Relaxed structures from a DFT study of Si2Cl6 adsorbed on Ge(100)-(2×1), with one Cl on each dimer atom

They can include metastable forms and reference structures, such as a clean host or a free molecule. Learned potentials proposed many of the starting structures, and made any amorphous part.

A slab (Cl14Ge56H16Si2), relaxed in r2SCAN+rVV10 with the first 32 atoms held:
88
Lattice="11.3135 0 0 0 11.3135 0 0 0 32" pbc="T T F"
H 3.676 0.848 5.005
H 9.331 0.846 5
H 4.809 1.98 5.005
H 10.467 1.982 5
H 0.846 3.675 5
H 6.505 3.676 5.005
H 1.982 4.811 5
H 7.637 4.809 5.005
H 3.675 6.503 5
H 9.333 6.505 5.005
H 4.811 7.639 5
H 10.465 7.637 5.005
H 0.848 9.333 5.005
H 6.503 9.331 5
H 1.98 10.465 5.005
H 7.639 10.467 5
Ge 2.828 0 5.937
Ge 8.485 0 5.937
Ge 0 2.828 5.937
Ge 5.657 2.828 5.937
Ge 2.828 5.657 5.937
Ge 8.485 5.657 5.937
Ge 0 8.485 5.937
Ge 5.657 8.485 5.937
Ge 1.414 1.414 7.351
Ge 7.071 1.414 7.351
Ge 4.243 4.243 7.351
Ge 9.899 4.243 7.351
Ge 1.414 7.071 7.351
Ge 7.071 7.071 7.351
Ge 4.243 9.899 7.351
Ge 9.899 9.899 7.351
Ge 11.294 0.02 8.759
Ge 2.809 2.848 8.759
Ge 8.505 2.808 8.755
Ge 0.02 5.637 8.756
Ge 5.637 5.676 8.759
Ge 2.848 8.466 8.755
Ge 8.466 8.505 8.759
Ge 5.675 11.295 8.756
Ge 4.244 1.413 10.095
Ge 7.07 4.238 10.091
Ge 9.901 7.069 10.092
Ge 1.419 9.9 10.091
Ge 9.899 1.419 10.242
Ge 1.413 4.244 10.244
Ge 4.238 7.071 10.242
Ge 7.069 9.902 10.242
Ge 5.659 2.825 11.47
Ge 8.488 5.649 11.461
Ge 0.008 8.482 11.461
Ge 2.831 11.311 11.47
Ge 8.482 0.006 11.693
Ge 11.312 2.832 11.7
Ge 2.825 5.658 11.7
Ge 5.651 8.488 11.693
Ge 1.478 1.353 13.006
Ge 7.008 1.477 13.019
Ge 4.304 4.178 13.006
Ge 9.834 4.308 13.019
Ge 7.129 7.003 12.986
Ge 1.349 7.136 13.019
Ge 9.968 9.841 12.986
Ge 4.179 9.962 13.019
Ge 8.996 7.974 14.224
Ge 5.135 0.522 14.275
Ge 3.35 2.307 14.264
Ge 7.957 3.356 14.273
Ge 6.174 5.141 14.256
Ge 10.78 6.19 14.272
Ge 2.3 9.013 14.273
Ge 0.516 10.796 14.256
Cl 8.38 8.59 16.191
Cl 5.651 0.005 16.298
Cl 11.282 0.019 16.264
Cl 2.819 2.837 16.279
Cl 8.466 2.849 16.302
Cl 5.639 5.688 16.264
Cl 11.279 5.692 16.303
Cl 2.808 8.504 16.302
Cl 8.363 5.94 18.844
Cl 11.032 8.611 18.845
Cl 6.015 8.3 18.863
Cl 8.669 10.956 18.86
Si 7.693 7.61 19.791
Si 9.36 9.28 19.79
Cl 7.223 7.134 21.712
Cl 9.835 9.753 21.711

A slab (Cl14Ge56H16Si2), relaxed in r2SCAN+rVV10 with the first 32 atoms held:
88
Lattice="11.3135 0 0 0 11.3135 0 0 0 32" pbc="T T F"
H 3.676 0.848 5.005
H 9.331 0.846 5
H 4.809 1.98 5.005
H 10.467 1.982 5
H 0.846 3.675 5
H 6.505 3.676 5.005
H 1.982 4.811 5
H 7.637 4.809 5.005
H 3.675 6.503 5
H 9.333 6.505 5.005
H 4.811 7.639 5
H 10.465 7.637 5.005
H 0.848 9.333 5.005
H 6.503 9.331 5
H 1.98 10.465 5.005
H 7.639 10.467 5
Ge 2.828 0 5.937
Ge 8.485 0 5.937
Ge 0 2.828 5.937
Ge 5.657 2.828 5.937
Ge 2.828 5.657 5.937
Ge 8.485 5.657 5.937
Ge 0 8.485 5.937
Ge 5.657 8.485 5.937
Ge 1.414 1.414 7.351
Ge 7.071 1.414 7.351
Ge 4.243 4.243 7.351
Ge 9.899 4.243 7.351
Ge 1.414 7.071 7.351
Ge 7.071 7.071 7.351
Ge 4.243 9.899 7.351
Ge 9.899 9.899 7.351
Ge 11.294 0.018 8.758
Ge 2.81 2.847 8.757
Ge 8.503 2.81 8.759
Ge 0.02 5.635 8.755
Ge 5.639 5.674 8.76
Ge 2.85 8.463 8.757
Ge 8.466 8.503 8.757
Ge 5.678 11.293 8.755
Ge 4.247 1.415 10.09
Ge 7.07 4.241 10.101
Ge 9.897 7.064 10.089
Ge 1.416 9.896 10.091
Ge 9.898 1.414 10.242
Ge 1.415 4.242 10.242
Ge 4.244 7.068 10.245
Ge 7.07 9.898 10.242
Ge 5.655 2.824 11.476
Ge 8.487 5.656 11.475
Ge 0 8.476 11.457
Ge 2.835 11.311 11.458
Ge 0 2.829 11.695
Ge 2.829 5.653 11.699
Ge 5.659 8.483 11.699
Ge 8.483 11.312 11.695
Ge 1.483 1.348 12.993
Ge 7.009 1.472 13.017
Ge 4.303 4.176 13.019
Ge 9.838 4.302 13.017
Ge 7.135 7.008 13.017
Ge 1.348 7.131 13.007
Ge 9.962 9.827 12.992
Ge 4.18 9.962 13.006
Ge 0.521 10.788 14.23
Ge 5.132 0.518 14.27
Ge 3.345 2.298 14.269
Ge 7.963 3.347 14.27
Ge 6.18 5.131 14.268
Ge 10.792 6.178 14.27
Ge 9.011 7.965 14.267
Ge 2.307 9.002 14.257
Cl 11.229 0.079 16.204
Cl 2.805 2.788 16.292
Cl 8.477 2.831 16.292
Cl 5.665 5.645 16.291
Cl 11.311 5.665 16.295
Cl 2.853 8.454 16.261
Cl 8.513 8.506 16.289
Cl 5.642 11.309 16.296
Cl 0.155 8.719 18.815
Cl 8.81 0.064 18.883
Cl 11.156 2.415 18.912
Cl 2.517 11.071 18.866
Si 10.489 0.723 19.831
Si 0.844 10.367 19.787
Cl 1.314 9.843 21.697
Cl 10.02 1.159 21.761

A slab (Cl14Ge56H16Si2), relaxed in r2SCAN+rVV10 with the first 32 atoms held:
88
Lattice="11.3135 0 0 0 11.3135 0 0 0 32" pbc="T T F"
H 3.676 0.848 5.005
H 9.331 0.846 5
H 4.809 1.98 5.005
H 10.467 1.982 5
H 0.846 3.675 5
H 6.505 3.676 5.005
H 1.982 4.811 5
H 7.637 4.809 5.005
H 3.675 6.503 5
H 9.333 6.505 5.005
H 4.811 7.639 5
H 10.465 7.637 5.005
H 0.848 9.333 5.005
H 6.503 9.331 5
H 1.98 10.465 5.005
H 7.639 10.467 5
Ge 2.828 0 5.937
Ge 8.485 0 5.937
Ge 0 2.828 5.937
Ge 5.657 2.828 5.937
Ge 2.828 5.657 5.937
Ge 8.485 5.657 5.937
Ge 0 8.485 5.937
Ge 5.657 8.485 5.937
Ge 1.414 1.414 7.351
Ge 7.071 1.414 7.351
Ge 4.243 4.243 7.351
Ge 9.899 4.243 7.351
Ge 1.414 7.071 7.351
Ge 7.071 7.071 7.351
Ge 4.243 9.899 7.351
Ge 9.899 9.899 7.351
Ge 11.294 0.019 8.757
Ge 2.809 2.848 8.757
Ge 8.504 2.809 8.757
Ge 0.019 5.638 8.758
Ge 5.638 5.676 8.757
Ge 2.848 8.466 8.757
Ge 8.466 8.504 8.757
Ge 5.676 11.294 8.757
Ge 4.242 1.414 10.093
Ge 7.07 4.242 10.093
Ge 9.899 7.071 10.094
Ge 1.414 9.899 10.093
Ge 9.899 1.414 10.242
Ge 1.414 4.242 10.242
Ge 4.242 7.071 10.242
Ge 7.071 9.899 10.242
Ge 2.828 -0.001 11.467
Ge 5.655 2.828 11.467
Ge 8.485 5.656 11.466
Ge -0.001 8.486 11.467
Ge 8.484 0 11.696
Ge 0 2.828 11.695
Ge 2.828 5.656 11.695
Ge 5.656 8.485 11.696
Ge 1.477 1.351 13.008
Ge 7.006 1.476 13.007
Ge 4.304 4.18 13.01
Ge 9.836 4.303 13.008
Ge 7.132 7.007 13.007
Ge 1.352 7.134 13.007
Ge 9.961 9.837 13.009
Ge 4.179 9.961 13.009
Ge 5.132 0.523 14.261
Ge 3.35 2.305 14.262
Ge 7.96 3.35 14.258
Ge 6.179 5.133 14.262
Ge 10.791 6.179 14.257
Ge 9.007 7.96 14.257
Ge 2.305 9.007 14.262
Ge 0.523 10.79 14.261
Cl 5.654 0.013 16.284
Cl 2.826 2.814 16.285
Cl 8.476 2.834 16.28
Cl 5.663 5.646 16.286
Cl 11.309 5.673 16.283
Cl 2.823 8.493 16.285
Cl 8.487 8.465 16.283
Cl 0.01 11.303 16.285
Cl 11.312 2.983 18.607
Cl 8.437 11.126 18.599
Cl 7.54 2.72 19.936
Cl 0.843 0.107 20.043
Si 8.73 1.086 20.159
Si 10.964 1.749 20.187
Cl 8.281 0.14 21.902
Cl 0.04 2.737 21.921
